Relaxed surfaces of ZrSe5 (Cmcm)

Miller indices refer to the conventional cell with roughly a = 3.7 Å, b = 15.0 Å, c = 12.6 Å. A slab's termination, or an adsorbate's site, needn't be the most stable one. Unless it was free, the lattice is the bulk crystal's, which may come from another functional.

A (010) slab (10 Se and 2 Zr atoms), relaxed in RPBE:
12
Lattice="3.7056 0 0 0 12.3366 0 0 0 20.2897" pbc="T T F"
Se 0 8.056 7.38
Se 0 10.449 7.38
Zr 1.853 9.252 9.027
Se 1.853 3.084 9.199
Se 0 0.774 9.714
Se 0 5.394 9.714
Se 1.853 6.942 10.575
Se 1.853 11.562 10.575
Se 0 9.252 11.09
Zr 0 3.084 11.263
Se 1.853 1.888 12.91
Se 1.853 4.281 12.91

A (010) slab with N added as an adsorbate (1 N, 20 Se and 4 Zr atoms, net moment 0.7 μB), relaxed in RPBE with the first 12 atoms held:
25
Lattice="7.4111 0 0 0 12.3366 0 0 0 20.2897" pbc="T T F"
Se 0 8.056 6.13
Se 3.706 8.056 6.13
Se 0 10.449 6.13
Se 3.706 10.449 6.13
Zr 1.853 9.252 7.777
Zr 5.558 9.252 7.777
Se 1.853 3.084 7.949
Se 5.558 3.084 7.949
Se 0 0.774 8.464
Se 3.706 0.774 8.464
Se 0 5.394 8.464
Se 3.706 5.394 8.464
Se 1.853 6.953 9.334
Se 5.563 6.967 9.299
Se 5.561 11.538 9.3
Se 1.851 11.552 9.336
Se 0 9.253 9.842
Se 3.703 9.253 9.843
Zr 3.716 3.084 10.055
Zr 7.349 3.083 10.13
Se 5.525 1.551 11.54
Se 5.522 4.617 11.537
Se 1.881 1.89 11.713
Se 1.877 4.27 11.715
N 6.37 3.085 12.272

A (010) slab with N added as an adsorbate (1 N, 20 Se and 4 Zr atoms), relaxed in RPBE with the first 12 atoms held:
25
Lattice="7.4111 0 0 0 12.3366 0 0 0 20.2897" pbc="T T F"
Se 0 8.056 6.13
Se 3.706 8.056 6.13
Se 0 10.449 6.13
Se 3.706 10.449 6.13
Zr 1.853 9.252 7.777
Zr 5.558 9.252 7.777
Se 1.853 3.084 7.949
Se 5.558 3.084 7.949
Se 0 0.774 8.464
Se 3.706 0.774 8.464
Se 0 5.394 8.464
Se 3.706 5.394 8.464
Se 5.559 6.916 9.324
Se 1.853 11.636 9.252
Se 5.559 11.388 9.429
N 1.856 8.158 9.578
Se 3.825 9.526 9.892
Se 7.292 9.526 9.891
Zr 3.708 3.045 10.001
Zr 7.409 3.045 10.001
Se 1.854 6.487 9.989
Se 1.853 1.655 11.506
Se 5.558 4.291 11.619
Se 5.558 1.897 11.69
Se 1.852 4.025 11.837

A (010) slab (20 Se and 4 Zr atoms), relaxed in RPBE with the first 12 atoms held:
24
Lattice="7.4111 0 0 0 12.3366 0 0 0 20.2897" pbc="T T F"
Se 0 8.056 6.13
Se 3.706 8.056 6.13
Se 0 10.449 6.13
Se 3.706 10.449 6.13
Zr 1.853 9.252 7.777
Zr 5.558 9.252 7.777
Se 1.853 3.084 7.949
Se 5.558 3.084 7.949
Se 0 0.774 8.464
Se 3.706 0.774 8.464
Se 0 5.394 8.464
Se 3.706 5.394 8.464
Se 1.852 6.944 9.325
Se 5.558 6.943 9.324
Se 1.854 11.561 9.325
Se 5.56 11.562 9.324
Se 0 9.252 9.839
Se 3.705 9.254 9.84
Zr 0 3.084 10.013
Zr 3.706 3.085 10.012
Se 1.853 1.889 11.659
Se 5.559 1.888 11.655
Se 1.853 4.283 11.658
Se 5.558 4.281 11.655
